Relaxed crystal structures

Ti4ZnIn3 (P4/mmm), relaxed in r2SCAN:
{"group": "P4/mmm", "cell": {"a": 2.952, "c": 16.685}, "sites": [["Ti", "2g", 0, 0, 0.1093], ["Ti", "2g", 0, 0, 0.3714], ["Zn", "1c", 0.5, 0.5, 0], ["In", "1d", 0.5, 0.5, 0.5], ["In", "2h", 0.5, 0.5, 0.2416]]}
